Relaxed structures from a DFT study of these cases, among others:
- the reaction AlH* + F* + H2(g) → AlH2* + HF(g) at a top Al atom (originally bonded to 5 F) on α-AlF3(01-12) at its fivefold site
- the reaction AlH2* + F* → Al vacancy + AlH2F(g) at a top Al atom (originally bonded to 5 F) on α-AlF3(01-12) at its fivefold site
- the reaction Al* + 3 F* → Al vacancy + AlF3(g) at a top Al atom (originally bonded to 5 F) on α-AlF3(01-12) at its fivefold site
- the reaction Al* + 3 F* + 2 H2(g) → Al vacancy + AlH2F(g) + 2 HF(g) at a top Al atom (originally bonded to 5 F) on α-AlF3(01-12) at its fivefold site
- the vacancy left by removing a top Al atom (originally bonded to 5 F) and 3 F on α-AlF3(01-12) at its fivefold site
- the etch reaction AlF3(s) + 2 H2(g) → AlH2F(g) + 2 HF(g) of bulk AlF3 (R-3c)
- gaseous AlH2F
- the reaction AlH* + F* + SiH4(g) → AlH2* + SiH3F(g) at a top Al atom (originally bonded to 5 F) on α-AlF3(01-12) at its fivefold site

They can include metastable forms and reference structures, such as a clean host or a free molecule. Learned potentials proposed many of the starting structures, and made any amorphous part.

A slab (Al48F142H2), relaxed in r2SCAN+rVV10 with the first 56 atoms held:
192
Lattice="13.872 0 0 0.5614 13.8607 0 0 0 30" pbc="T T F"
F 6.68 0.451 6
F 13.616 0.451 6.001
F 3.353 3.916 6
F 10.285 3.914 6.001
F 6.958 7.379 6.001
F 13.898 7.383 6
F 3.633 10.847 6
F 10.57 10.849 6
F 1.965 0.369 7.363
F 8.901 0.369 7.363
F 3.991 1.794 7.396
F 10.927 1.794 7.397
F 5.574 3.834 7.363
F 12.509 3.834 7.362
F 0.663 5.26 7.395
F 7.6 5.259 7.396
F 2.246 7.3 7.363
F 9.181 7.299 7.362
F 4.272 8.725 7.396
F 11.207 8.725 7.395
F 5.854 10.765 7.363
F 12.791 10.765 7.363
F 0.944 12.19 7.396
F 7.88 12.19 7.396
Al 0.153 0.141 7.579
Al 7.089 0.141 7.579
Al 3.762 3.606 7.579
Al 10.697 3.606 7.58
Al 0.434 7.072 7.579
Al 7.37 7.071 7.579
Al 4.042 10.536 7.579
Al 10.978 10.537 7.579
Al 3.605 0.18 7.966
Al 10.541 0.18 7.967
Al 0.277 3.646 7.966
Al 7.214 3.645 7.967
Al 3.886 7.111 7.966
Al 10.822 7.111 7.965
Al 0.559 10.576 7.966
Al 7.494 10.576 7.966
F 6.93 1.913 8.076
F 13.866 1.913 8.076
F 2.002 3.298 8.083
F 8.938 3.297 8.086
F 3.603 5.378 8.076
F 10.539 5.378 8.075
F 5.611 6.763 8.085
F 12.546 6.763 8.082
F 7.211 8.843 8.075
F 14.147 8.843 8.077
F 2.283 10.227 8.084
F 9.219 10.228 8.083
F 3.883 12.308 8.076
F 10.819 12.308 8.077
F 5.891 13.693 8.084
F 12.827 13.693 8.084
F 4.134 3.342 9.431
F 11.072 3.341 9.425
F 0.813 6.804 9.423
F 7.747 6.803 9.423
F 4.421 10.269 9.424
F 11.357 10.267 9.421
F 1.096 13.737 9.424
F 8.028 13.735 9.424
F 3.298 0.602 9.618
F 10.23 0.604 9.615
F 6.902 4.067 9.617
F 13.848 4.07 9.616
F 3.574 7.53 9.617
F 10.509 7.534 9.614
F 7.182 10.999 9.615
F 14.12 10.999 9.616
F 5.46 0.595 10.883
F 12.398 0.597 10.876
F 0.673 2.016 10.889
F 7.608 2.014 10.883
F 2.13 4.059 10.918
F 9.067 4.064 10.884
F 4.274 5.477 10.889
F 11.213 5.482 10.876
F 5.736 7.522 10.88
F 12.675 7.531 10.875
F 0.951 8.945 10.881
F 7.883 8.944 10.879
F 2.413 10.992 10.88
F 9.346 10.991 10.877
F 4.559 12.409 10.886
F 11.495 12.408 10.87
Al 0.276 0.276 11.142
Al 7.213 0.274 11.142
Al 10.817 3.741 11.147
Al 0.552 7.208 11.14
Al 7.49 7.205 11.141
Al 4.164 10.669 11.142
Al 11.099 10.671 11.139
Al 3.887 3.738 11.153
Al 10.684 0.275 11.349
Al 3.748 0.276 11.355
Al 0.408 3.745 11.353
Al 7.358 3.743 11.35
Al 4.023 7.207 11.354
Al 10.962 7.209 11.35
Al 0.699 10.674 11.352
Al 7.635 10.673 11.352
F 3.5 2.039 11.622
F 10.43 2.037 11.613
F 5.607 3.417 11.618
F 12.533 3.413 11.597
F 7.104 5.505 11.616
F 14.034 5.509 11.612
F 2.269 6.884 11.612
F 9.207 6.886 11.61
F 3.776 8.97 11.615
F 10.71 8.973 11.611
F 5.88 10.348 11.611
F 12.817 10.35 11.61
F 7.385 12.436 11.617
F 14.322 12.437 11.614
F 2.555 13.815 11.613
F 9.491 13.811 11.608
F 6.907 0.743 12.88
F 13.845 0.738 12.88
F 3.61 4.201 12.897
F 10.54 4.209 12.879
F 7.178 7.672 12.874
F 14.12 7.672 12.879
F 3.859 11.132 12.881
F 10.793 11.138 12.874
F 4.136 0.003 13.076
F 0.734 3.473 13.089
F 7.753 3.464 13.072
F 4.408 6.932 13.075
F 11.359 6.944 13.065
F 1.093 10.398 13.068
F 8.023 10.395 13.069
F 11.648 13.836 13.057
F 2.12 0.622 14.433
F 9.069 0.591 14.386
F 4.249 2.135 14.418
F 11.191 2.112 14.359
F 0.873 5.594 14.402
F 7.884 5.603 14.383
F 2.39 7.52 14.443
F 9.335 7.565 14.396
F 4.534 9.061 14.412
F 11.482 9.073 14.401
F 6.009 11.007 14.422
F 12.948 11.02 14.41
F 1.223 12.53 14.402
F 8.142 12.528 14.409
Al 0.377 0.404 14.53
Al 7.328 0.406 14.525
H 12.603 4.03 14.522
F 5.753 4.057 14.525
Al 0.643 7.34 14.531
Al 7.597 7.34 14.52
Al 4.267 10.801 14.53
Al 11.204 10.807 14.523
Al 3.991 3.869 14.553
Al 10.929 3.864 14.551
Al 3.888 0.389 14.921
Al 10.827 0.387 14.899
Al 0.509 3.849 14.921
Al 7.572 3.854 14.904
Al 4.167 7.316 14.921
Al 11.092 7.331 14.911
Al 0.837 10.79 14.911
Al 7.775 10.782 14.916
F 5.696 0.116 15.101
F 12.624 0.077 15.098
F 0.244 2.049 15.141
F 7.268 2.054 15.142
F 2.334 3.574 15.089
H 9.359 3.572 15.059
F 3.871 5.517 15.145
F 10.802 5.539 15.119
F 5.971 7.01 15.092
F 12.891 7.042 15.114
F 0.541 8.99 15.128
F 7.47 8.982 15.133
F 2.639 10.487 15.101
F 9.575 10.485 15.092
F 4.155 12.45 15.134
F 11.085 12.448 15.137
F 3.601 0.808 16.503
F 10.523 0.829 16.471
F 0.198 4.287 16.49
F 7.423 4.275 16.501
F 3.89 7.736 16.503
F 10.781 7.77 16.483
F 0.544 11.217 16.489
F 7.486 11.208 16.495

A slab (Al48F142H2), relaxed in r2SCAN+rVV10 with the first 56 atoms held:
192
Lattice="13.872 0 0 0.5614 13.8607 0 0 0 30" pbc="T T F"
F 6.68 0.451 6
F 13.616 0.451 6.001
F 3.353 3.916 6
F 10.285 3.914 6.001
F 6.958 7.379 6.001
F 13.898 7.383 6
F 3.633 10.847 6
F 10.57 10.849 6
F 1.965 0.369 7.363
F 8.901 0.369 7.363
F 3.991 1.794 7.396
F 10.927 1.794 7.397
F 5.574 3.834 7.363
F 12.509 3.834 7.362
F 0.663 5.26 7.395
F 7.6 5.259 7.396
F 2.246 7.3 7.363
F 9.181 7.299 7.362
F 4.272 8.725 7.396
F 11.207 8.725 7.395
F 5.854 10.765 7.363
F 12.791 10.765 7.363
F 0.944 12.19 7.396
F 7.88 12.19 7.396
Al 0.153 0.141 7.579
Al 7.089 0.141 7.579
Al 3.762 3.606 7.579
Al 10.697 3.606 7.58
Al 0.434 7.072 7.579
Al 7.37 7.071 7.579
Al 4.042 10.536 7.579
Al 10.978 10.537 7.579
Al 3.605 0.18 7.966
Al 10.541 0.18 7.967
Al 0.277 3.646 7.966
Al 7.214 3.645 7.967
Al 3.886 7.111 7.966
Al 10.822 7.111 7.965
Al 0.559 10.576 7.966
Al 7.494 10.576 7.966
F 6.93 1.913 8.076
F 13.866 1.913 8.076
F 2.002 3.298 8.083
F 8.938 3.297 8.086
F 3.603 5.378 8.076
F 10.539 5.378 8.075
F 5.611 6.763 8.085
F 12.546 6.763 8.082
F 7.211 8.843 8.075
F 14.147 8.843 8.077
F 2.283 10.227 8.084
F 9.219 10.228 8.083
F 3.883 12.308 8.076
F 10.819 12.308 8.077
F 5.891 13.693 8.084
F 12.827 13.693 8.084
F 4.143 3.341 9.419
F 0.811 6.808 9.423
F 7.744 6.813 9.426
F 11.354 10.249 9.413
F 4.421 10.276 9.425
F 1.105 13.727 9.42
F 8.025 13.736 9.428
F 11.044 3.362 9.487
F 3.303 0.603 9.62
F 10.191 0.636 9.586
F 6.936 4.072 9.621
F 13.846 4.064 9.615
F 3.571 7.541 9.613
F 10.513 7.502 9.624
F 7.179 11.007 9.614
F 14.113 11.003 9.614
F 12.399 0.579 10.832
F 11.486 12.393 10.787
F 5.468 0.607 10.917
F 0.687 2.001 10.879
F 7.613 2.014 10.888
F 2.136 4.068 10.86
F 4.275 5.491 10.879
F 5.732 7.542 10.877
F 12.668 7.522 10.873
F 0.94 8.952 10.882
F 7.878 8.957 10.879
F 2.407 11.002 10.875
F 9.343 10.998 10.877
F 4.558 12.42 10.886
F 9.082 4.052 10.996
F 11.204 5.462 10.999
Al 0.28 0.276 11.134
Al 7.219 0.281 11.147
Al 3.88 3.75 11.137
Al 0.546 7.204 11.141
Al 7.482 7.215 11.145
Al 4.159 10.68 11.14
Al 11.093 10.664 11.124
Al 10.681 0.256 11.249
Al 10.832 3.718 11.28
Al 0.695 10.677 11.348
Al 7.628 10.68 11.349
Al 3.745 0.289 11.358
Al 0.429 3.74 11.354
Al 7.352 3.752 11.366
Al 4.02 7.218 11.351
Al 10.956 7.204 11.369
F 3.489 2.048 11.614
F 10.451 1.974 11.642
F 5.592 3.421 11.588
F 12.57 3.373 11.608
F 7.089 5.52 11.613
F 14.044 5.504 11.614
F 2.267 6.896 11.61
F 9.195 6.905 11.622
F 3.769 8.985 11.613
F 10.704 8.982 11.604
F 5.876 10.363 11.618
F 12.809 10.365 11.612
F 7.384 12.445 11.62
F 14.315 12.443 11.611
F 2.551 13.816 11.627
F 9.504 13.789 11.593
F 7.001 0.748 12.906
F 13.793 0.726 12.885
F 3.58 4.216 12.872
F 7.166 7.698 12.878
F 14.114 7.688 12.87
F 3.847 11.154 12.877
F 10.794 11.176 12.867
F 11.647 13.69 12.944
F 0.869 3.447 13.05
F 10.61 4.021 13.049
F 4.143 0.017 13.076
F 7.665 3.476 13.079
F 4.404 6.955 13.072
F 11.358 6.998 13.077
F 1.087 10.431 13.071
F 8.024 10.408 13.071
F 12.718 4.084 14.3
F 2.117 0.649 14.395
H 11.107 1.903 14.396
F 4.265 2.154 14.412
F 5.703 4.122 14.436
F 0.951 5.627 14.362
F 7.852 5.646 14.422
F 2.39 7.593 14.429
F 9.32 7.633 14.406
F 4.534 9.099 14.4
F 11.5 9.112 14.382
F 6.003 11.051 14.43
F 12.943 11.083 14.395
F 1.198 12.568 14.445
F 8.161 12.555 14.354
Al 0.381 0.444 14.533
Al 3.967 3.9 14.53
Al 0.647 7.351 14.52
Al 7.588 7.378 14.528
Al 4.256 10.83 14.526
Al 11.213 10.826 14.512
Al 7.299 0.418 14.575
Al 10.884 0.353 14.611
F 9.086 0.57 14.781
Al 3.876 0.418 14.909
Al 0.531 3.889 14.888
Al 7.48 3.889 14.915
Al 10.992 3.868 14.891
Al 4.154 7.348 14.916
Al 11.092 7.358 14.911
Al 0.831 10.8 14.914
Al 7.772 10.817 14.9
F 9.212 3.534 15.027
F 5.673 0.075 15.11
F 0.245 2.064 15.146
F 7.15 2.059 15.14
F 2.348 3.564 15.09
F 3.838 5.553 15.131
F 10.747 5.624 15.093
F 12.902 7.043 15.106
F 5.955 7.066 15.1
F 0.515 9.013 15.11
F 7.462 9.033 15.148
F 2.627 10.515 15.108
F 9.592 10.552 15.097
F 4.124 12.476 15.127
F 12.591 0.104 15.153
F 11.126 12.518 15.168
H 11.371 3.316 16.311
F 3.579 0.833 16.49
F 0.3 4.344 16.466
F 7.163 4.289 16.499
F 3.877 7.795 16.492
F 10.816 7.867 16.472
F 0.497 11.212 16.49
F 7.525 11.307 16.471

A slab (Al48F142H2), relaxed in r2SCAN+rVV10 with the first 56 atoms held:
192
Lattice="13.872 0 0 0.5614 13.8607 0 0 0 30" pbc="T T F"
F 6.68 0.451 6
F 13.616 0.451 6.001
F 3.353 3.916 6
F 10.285 3.914 6.001
F 6.958 7.379 6.001
F 13.898 7.383 6
F 3.633 10.847 6
F 10.57 10.849 6
F 1.965 0.369 7.363
F 8.901 0.369 7.363
F 3.991 1.794 7.396
F 10.927 1.794 7.397
F 5.574 3.834 7.363
F 12.509 3.834 7.362
F 0.663 5.26 7.395
F 7.6 5.259 7.396
F 2.246 7.3 7.363
F 9.181 7.299 7.362
F 4.272 8.725 7.396
F 11.207 8.725 7.395
F 5.854 10.765 7.363
F 12.791 10.765 7.363
F 0.944 12.19 7.396
F 7.88 12.19 7.396
Al 0.153 0.141 7.579
Al 7.089 0.141 7.579
Al 3.762 3.606 7.579
Al 10.697 3.606 7.58
Al 0.434 7.072 7.579
Al 7.37 7.071 7.579
Al 4.042 10.536 7.579
Al 10.978 10.537 7.579
Al 3.605 0.18 7.966
Al 10.541 0.18 7.967
Al 0.277 3.646 7.966
Al 7.214 3.645 7.967
Al 3.886 7.111 7.966
Al 10.822 7.111 7.965
Al 0.559 10.576 7.966
Al 7.494 10.576 7.966
F 6.93 1.913 8.076
F 13.866 1.913 8.076
F 2.002 3.298 8.083
F 8.938 3.297 8.086
F 3.603 5.378 8.076
F 10.539 5.378 8.075
F 5.611 6.763 8.085
F 12.546 6.763 8.082
F 7.211 8.843 8.075
F 14.147 8.843 8.077
F 2.283 10.227 8.084
F 9.219 10.228 8.083
F 3.883 12.308 8.076
F 10.819 12.308 8.077
F 5.891 13.693 8.084
F 12.827 13.693 8.084
F 4.136 3.34 9.422
F 0.812 6.808 9.423
F 7.744 6.812 9.424
F 4.421 10.276 9.425
F 11.356 10.252 9.414
F 1.104 13.73 9.423
F 8.025 13.733 9.429
F 11.048 3.358 9.48
F 3.306 0.601 9.621
F 10.191 0.636 9.585
F 6.929 4.072 9.618
F 13.853 4.06 9.619
F 3.57 7.54 9.613
F 10.511 7.515 9.62
F 7.181 11.008 9.615
F 14.116 11.003 9.615
F 12.398 0.581 10.84
F 11.488 12.396 10.793
F 5.472 0.604 10.927
F 0.683 2.001 10.892
F 7.614 2.009 10.882
F 2.136 4.064 10.887
F 4.273 5.489 10.88
F 5.731 7.54 10.873
F 12.67 7.527 10.87
F 0.943 8.952 10.885
F 7.879 8.956 10.876
F 2.409 11.002 10.879
F 9.345 10.998 10.879
F 4.559 12.418 10.886
F 9.076 4.053 10.969
F 11.206 5.468 10.96
Al 0.281 0.276 11.139
Al 7.223 0.279 11.149
Al 3.884 3.747 11.143
Al 0.546 7.204 11.142
Al 7.482 7.213 11.143
Al 4.161 10.677 11.141
Al 11.096 10.663 11.124
Al 10.681 0.262 11.247
Al 10.826 3.73 11.27
Al 7.63 10.678 11.349
Al 3.747 0.285 11.36
Al 0.422 3.741 11.363
Al 7.353 3.75 11.358
Al 4.02 7.216 11.351
Al 10.956 7.201 11.361
Al 0.697 10.676 11.35
F 3.491 2.043 11.619
F 10.447 1.981 11.636
F 5.596 3.413 11.581
F 12.562 3.382 11.611
F 7.088 5.518 11.61
F 14.041 5.505 11.615
F 2.267 6.895 11.61
F 9.195 6.903 11.616
F 3.77 8.983 11.613
F 10.706 8.981 11.606
F 5.878 10.362 11.618
F 12.811 10.365 11.614
F 7.388 12.443 11.624
F 14.316 12.442 11.615
F 2.551 13.815 11.63
F 9.509 13.787 11.595
F 7.025 0.742 12.915
F 13.787 0.72 12.896
F 3.62 4.21 12.883
F 7.163 7.703 12.873
F 14.114 7.687 12.872
F 3.852 11.149 12.879
F 10.798 11.171 12.872
F 11.644 13.684 12.95
F 10.591 4.085 13.016
F 4.147 0.004 13.076
F 0.843 3.444 13.065
F 7.665 3.46 13.066
F 4.407 6.956 13.07
F 11.359 6.976 13.064
F 1.089 10.433 13.076
F 8.027 10.407 13.071
F 11.121 1.958 14.302
F 2.12 0.636 14.391
F 4.278 2.136 14.404
F 12.697 4.066 14.376
F 0.946 5.617 14.363
F 7.855 5.647 14.395
F 2.39 7.581 14.425
F 9.32 7.633 14.392
F 4.534 9.093 14.41
F 11.507 9.081 14.355
F 6.01 11.047 14.429
F 12.943 11.06 14.403
F 8.187 12.549 14.367
Al 0.385 0.444 14.541
Al 4.001 3.885 14.543
F 5.743 4.084 14.526
Al 0.645 7.34 14.521
Al 7.589 7.372 14.52
Al 4.262 10.823 14.527
Al 11.215 10.783 14.508
F 1.177 12.569 14.463
Al 10.886 0.29 14.615
Al 7.317 0.407 14.585
F 9.129 0.551 14.806
Al 3.884 0.409 14.907
H 9.203 3.547 14.91
Al 10.933 3.821 14.868
Al 0.533 3.886 14.905
Al 7.581 3.878 14.915
Al 4.155 7.338 14.916
Al 11.086 7.325 14.9
Al 0.833 10.788 14.922
Al 7.777 10.803 14.901
F 5.687 0.072 15.109
F 2.365 3.555 15.075
F 3.855 5.544 15.126
F 10.721 5.603 15.081
F 12.899 7.026 15.102
F 5.958 7.062 15.1
F 0.519 9.002 15.116
F 7.461 9.025 15.147
F 2.629 10.516 15.108
F 9.596 10.524 15.096
F 4.133 12.469 15.13
F 12.569 0.119 15.165
F 7.217 2.037 15.164
F 0.255 2.054 15.172
F 11.134 12.479 15.179
H 11.164 3.348 16.359
F 3.58 0.82 16.487
F 0.353 4.341 16.49
F 7.338 4.272 16.514
F 3.864 7.775 16.493
F 10.817 7.87 16.451
F 0.501 11.204 16.498
F 7.53 11.295 16.471

A slab (Al48F142H2), relaxed in r2SCAN+rVV10 with the first 56 atoms held:
192
Lattice="13.872 0 0 0.5614 13.8607 0 0 0 30" pbc="T T F"
F 6.68 0.451 6
F 13.616 0.451 6.001
F 3.353 3.916 6
F 10.285 3.914 6.001
F 6.958 7.379 6.001
F 13.898 7.383 6
F 3.633 10.847 6
F 10.57 10.849 6
F 1.965 0.369 7.363
F 8.901 0.369 7.363
F 3.991 1.794 7.396
F 10.927 1.794 7.397
F 5.574 3.834 7.363
F 12.509 3.834 7.362
F 0.663 5.26 7.395
F 7.6 5.259 7.396
F 2.246 7.3 7.363
F 9.181 7.299 7.362
F 4.272 8.725 7.396
F 11.207 8.725 7.395
F 5.854 10.765 7.363
F 12.791 10.765 7.363
F 0.944 12.19 7.396
F 7.88 12.19 7.396
Al 0.153 0.141 7.579
Al 7.089 0.141 7.579
Al 3.762 3.606 7.579
Al 10.697 3.606 7.58
Al 0.434 7.072 7.579
Al 7.37 7.071 7.579
Al 4.042 10.536 7.579
Al 10.978 10.537 7.579
Al 3.605 0.18 7.966
Al 10.541 0.18 7.967
Al 0.277 3.646 7.966
Al 7.214 3.645 7.967
Al 3.886 7.111 7.966
Al 10.822 7.111 7.965
Al 0.559 10.576 7.966
Al 7.494 10.576 7.966
F 6.93 1.913 8.076
F 13.866 1.913 8.076
F 2.002 3.298 8.083
F 8.938 3.297 8.086
F 3.603 5.378 8.076
F 10.539 5.378 8.075
F 5.611 6.763 8.085
F 12.546 6.763 8.082
F 7.211 8.843 8.075
F 14.147 8.843 8.077
F 2.283 10.227 8.084
F 9.219 10.228 8.083
F 3.883 12.308 8.076
F 10.819 12.308 8.077
F 5.891 13.693 8.084
F 12.827 13.693 8.084
F 4.141 3.338 9.422
F 11.074 3.343 9.425
F 0.812 6.804 9.423
F 7.749 6.808 9.425
F 4.421 10.269 9.424
F 11.354 10.276 9.43
F 1.092 13.731 9.422
F 8.03 13.735 9.425
F 3.293 0.602 9.615
F 10.228 0.593 9.617
F 6.901 4.069 9.615
F 13.839 4.069 9.614
F 3.575 7.533 9.616
F 10.51 7.533 9.615
F 7.187 10.998 9.617
F 14.118 10.997 9.617
F 5.457 0.596 10.877
F 12.393 0.593 10.879
F 0.67 2.01 10.874
F 7.604 2.016 10.88
F 2.132 4.061 10.869
F 9.065 4.067 10.879
F 4.278 5.481 10.882
F 11.215 5.48 10.887
F 5.74 7.53 10.88
F 12.675 7.523 10.879
F 0.949 8.943 10.885
F 7.887 8.948 10.886
F 2.41 10.99 10.878
F 9.35 10.993 10.889
F 4.556 12.409 10.882
F 11.492 12.411 10.921
Al 0.274 0.274 11.139
Al 7.208 0.279 11.142
Al 3.882 3.74 11.139
Al 10.818 3.743 11.147
Al 0.555 7.202 11.141
Al 7.491 7.207 11.143
Al 4.162 10.671 11.141
Al 11.099 10.667 11.153
Al 0.42 3.739 11.348
Al 10.961 7.205 11.35
Al 3.744 0.278 11.351
Al 10.678 0.287 11.354
Al 7.353 3.745 11.353
Al 4.027 7.209 11.353
Al 0.698 10.672 11.354
Al 7.634 10.677 11.355
F 3.494 2.041 11.614
F 10.424 2.045 11.602
F 5.598 3.42 11.608
F 12.539 3.414 11.603
F 7.101 5.51 11.614
F 14.042 5.503 11.614
F 2.273 6.884 11.612
F 9.209 6.885 11.613
F 3.776 8.972 11.615
F 10.714 8.966 11.619
F 12.817 10.346 11.614
F 5.88 10.352 11.612
F 7.384 12.44 11.615
F 14.32 12.436 11.616
F 2.552 13.813 11.61
F 9.487 13.819 11.619
F 6.897 0.744 12.879
F 13.839 0.739 12.877
F 3.571 4.205 12.874
F 10.514 4.181 12.88
F 7.188 7.677 12.88
F 14.118 7.667 12.876
F 3.847 11.134 12.877
F 10.791 11.098 12.901
F 4.138 -0.001 13.067
F 11.072 0.073 13.084
F 0.831 3.453 13.057
F 7.734 3.464 13.067
F 4.419 6.939 13.072
F 11.355 6.935 13.073
F 1.084 10.403 13.074
F 8.027 10.411 13.074
F 2.117 0.604 14.397
F 9.047 0.646 14.418
F 4.254 2.136 14.402
F 12.686 4.047 14.374
F 5.72 4.085 14.409
F 0.951 5.594 14.381
F 7.843 5.605 14.389
F 9.339 7.512 14.434
F 2.401 7.553 14.414
F 4.535 9.072 14.419
F 6 11.02 14.395
F 12.931 10.987 14.418
F 1.179 12.534 14.437
F 8.146 12.549 14.419
Al 0.374 0.415 14.528
Al 7.302 0.425 14.53
H 11.157 2.192 14.501
Al 3.981 3.875 14.524
Al 0.661 7.325 14.521
Al 7.59 7.34 14.53
F 11.439 9.043 14.546
Al 4.257 10.807 14.527
Al 10.927 3.86 14.55
Al 11.19 10.798 14.559
Al 3.877 0.393 14.909
Al 10.807 0.433 14.918
Al 0.561 3.855 14.902
Al 7.481 3.868 14.915
Al 11.101 7.232 14.913
Al 4.161 7.323 14.919
Al 0.823 10.774 14.921
Al 7.756 10.801 14.914
F 5.675 0.098 15.102
F 12.606 0.145 15.097
F 0.282 2.056 15.14
F 7.177 2.066 15.141
F 2.36 3.557 15.103
F 9.268 3.584 15.1
H 10.854 5.444 15.082
F 3.863 5.523 15.128
F 5.962 7.035 15.107
F 12.907 6.981 15.091
F 0.528 8.969 15.128
F 7.486 8.991 15.125
F 2.626 10.492 15.101
F 9.555 10.519 15.129
F 4.142 12.45 15.133
F 11.092 12.471 15.119
F 3.567 0.815 16.485
F 10.514 0.856 16.494
F 0.261 4.301 16.473
F 7.177 4.309 16.487
F 10.785 7.457 16.525
F 3.862 7.742 16.497
F 0.512 11.176 16.501
F 7.426 11.22 16.487

A slab (Al48F142H2), relaxed in r2SCAN+rVV10 with the first 56 atoms held:
192
Lattice="13.872 0 0 0.5614 13.8607 0 0 0 30" pbc="T T F"
F 6.68 0.451 6
F 13.616 0.451 6.001
F 3.353 3.916 6
F 10.285 3.914 6.001
F 6.958 7.379 6.001
F 13.898 7.383 6
F 3.633 10.847 6
F 10.57 10.849 6
F 1.965 0.369 7.363
F 8.901 0.369 7.363
F 3.991 1.794 7.396
F 10.927 1.794 7.397
F 5.574 3.834 7.363
F 12.509 3.834 7.362
F 0.663 5.26 7.395
F 7.6 5.259 7.396
F 2.246 7.3 7.363
F 9.181 7.299 7.362
F 4.272 8.725 7.396
F 11.207 8.725 7.395
F 5.854 10.765 7.363
F 12.791 10.765 7.363
F 0.944 12.19 7.396
F 7.88 12.19 7.396
Al 0.153 0.141 7.579
Al 7.089 0.141 7.579
Al 3.762 3.606 7.579
Al 10.697 3.606 7.58
Al 0.434 7.072 7.579
Al 7.37 7.071 7.579
Al 4.042 10.536 7.579
Al 10.978 10.537 7.579
Al 3.605 0.18 7.966
Al 10.541 0.18 7.967
Al 0.277 3.646 7.966
Al 7.214 3.645 7.967
Al 3.886 7.111 7.966
Al 10.822 7.111 7.965
Al 0.559 10.576 7.966
Al 7.494 10.576 7.966
F 6.93 1.913 8.076
F 13.866 1.913 8.076
F 2.002 3.298 8.083
F 8.938 3.297 8.086
F 3.603 5.378 8.076
F 10.539 5.378 8.075
F 5.611 6.763 8.085
F 12.546 6.763 8.082
F 7.211 8.843 8.075
F 14.147 8.843 8.077
F 2.283 10.227 8.084
F 9.219 10.228 8.083
F 3.883 12.308 8.076
F 10.819 12.308 8.077
F 5.891 13.693 8.084
F 12.827 13.693 8.084
F 4.137 3.342 9.426
F 11.064 3.349 9.441
F 0.813 6.802 9.421
F 7.748 6.806 9.425
F 4.421 10.27 9.423
F 11.355 10.265 9.421
F 1.094 13.734 9.422
F 8.028 13.736 9.423
F 3.295 0.604 9.616
F 10.232 0.607 9.616
F 6.92 4.071 9.619
F 13.837 4.07 9.613
F 3.574 7.532 9.616
F 10.508 7.519 9.617
F 7.183 10.999 9.615
F 14.117 11.001 9.614
F 5.458 0.599 10.881
F 12.396 0.598 10.875
F 0.675 2.014 10.876
F 7.609 2.017 10.879
F 2.131 4.065 10.888
F 9.076 4.068 10.947
F 4.274 5.48 10.888
F 11.211 5.472 10.933
F 5.736 7.528 10.878
F 12.673 7.525 10.867
F 0.949 8.946 10.874
F 7.884 8.946 10.881
F 2.411 10.994 10.875
F 9.347 10.995 10.877
F 4.559 12.412 10.882
F 11.495 12.405 10.869
Al 0.275 0.275 11.14
Al 7.211 0.277 11.141
Al 3.882 3.741 11.147
Al 0.552 7.208 11.137
Al 7.488 7.208 11.143
Al 4.163 10.672 11.141
Al 11.098 10.671 11.139
Al 10.826 3.728 11.175
Al 10.684 0.269 11.349
Al 0.419 3.743 11.342
Al 0.698 10.674 11.348
Al 3.745 0.279 11.353
Al 7.348 3.744 11.357
Al 4.024 7.21 11.354
Al 10.96 7.214 11.353
Al 7.634 10.675 11.352
F 3.492 2.043 11.615
F 10.429 2.03 11.633
F 5.597 3.417 11.605
F 12.545 3.403 11.611
F 7.096 5.509 11.613
F 14.036 5.506 11.608
F 2.269 6.886 11.611
F 9.205 6.889 11.615
F 3.774 8.974 11.614
F 10.707 8.975 11.606
F 12.816 10.348 11.607
F 5.88 10.35 11.61
F 7.382 12.439 11.614
F 14.319 12.438 11.612
F 2.553 13.814 11.61
F 9.49 13.809 11.604
H 10.58 4.169 12.833
F 6.907 0.742 12.875
F 13.845 0.74 12.876
F 3.59 4.202 12.889
F 7.178 7.674 12.877
F 14.116 7.679 12.87
F 3.856 11.137 12.877
F 10.794 11.127 12.877
F 4.128 0.008 13.072
F 0.784 3.462 13.064
F 7.71 3.461 13.07
F 4.412 6.936 13.073
F 11.367 6.965 13.063
F 1.09 10.399 13.063
F 8.027 10.403 13.069
F 11.65 13.826 13.054
F 11.257 2.107 14.334
F 2.117 0.624 14.444
F 9.071 0.616 14.371
F 4.238 2.139 14.414
Al 11.001 3.863 14.384
H 12.66 4.047 14.372
F 0.897 5.601 14.366
F 7.864 5.603 14.389
F 2.394 7.537 14.425
F 9.337 7.549 14.405
F 4.538 9.068 14.411
F 11.474 9.071 14.447
F 6.009 11.016 14.406
F 12.944 11.02 14.408
F 1.221 12.533 14.396
F 8.154 12.535 14.417
Al 0.375 0.408 14.528
Al 7.329 0.412 14.523
Al 3.979 3.876 14.547
F 5.731 4.066 14.496
Al 0.651 7.344 14.52
Al 7.594 7.338 14.525
Al 4.267 10.807 14.526
Al 11.2 10.809 14.531
Al 3.889 0.393 14.921
Al 10.831 0.395 14.889
Al 0.516 3.859 14.884
Al 7.54 3.85 14.912
Al 4.165 7.324 14.921
Al 11.1 7.31 14.912
Al 0.836 10.792 14.906
Al 7.77 10.788 14.916
F 9.35 3.552 14.966
F 10.85 5.504 15.033
F 5.693 0.104 15.085
F 12.627 0.072 15.102
F 7.231 2.05 15.146
F 0.238 2.06 15.124
F 2.329 3.579 15.1
F 3.86 5.525 15.138
F 5.966 7.022 15.101
F 12.904 7.039 15.108
F 0.541 8.993 15.12
F 7.475 8.986 15.127
F 2.638 10.492 15.094
F 9.569 10.495 15.102
F 4.152 12.453 15.133
F 11.082 12.455 15.132
F 14.015 4.32 16.431
F 3.618 0.811 16.505
F 10.517 0.842 16.455
F 7.326 4.277 16.5
F 3.87 7.747 16.499
F 10.778 7.677 16.498
F 0.544 11.214 16.485
F 7.458 11.204 16.492
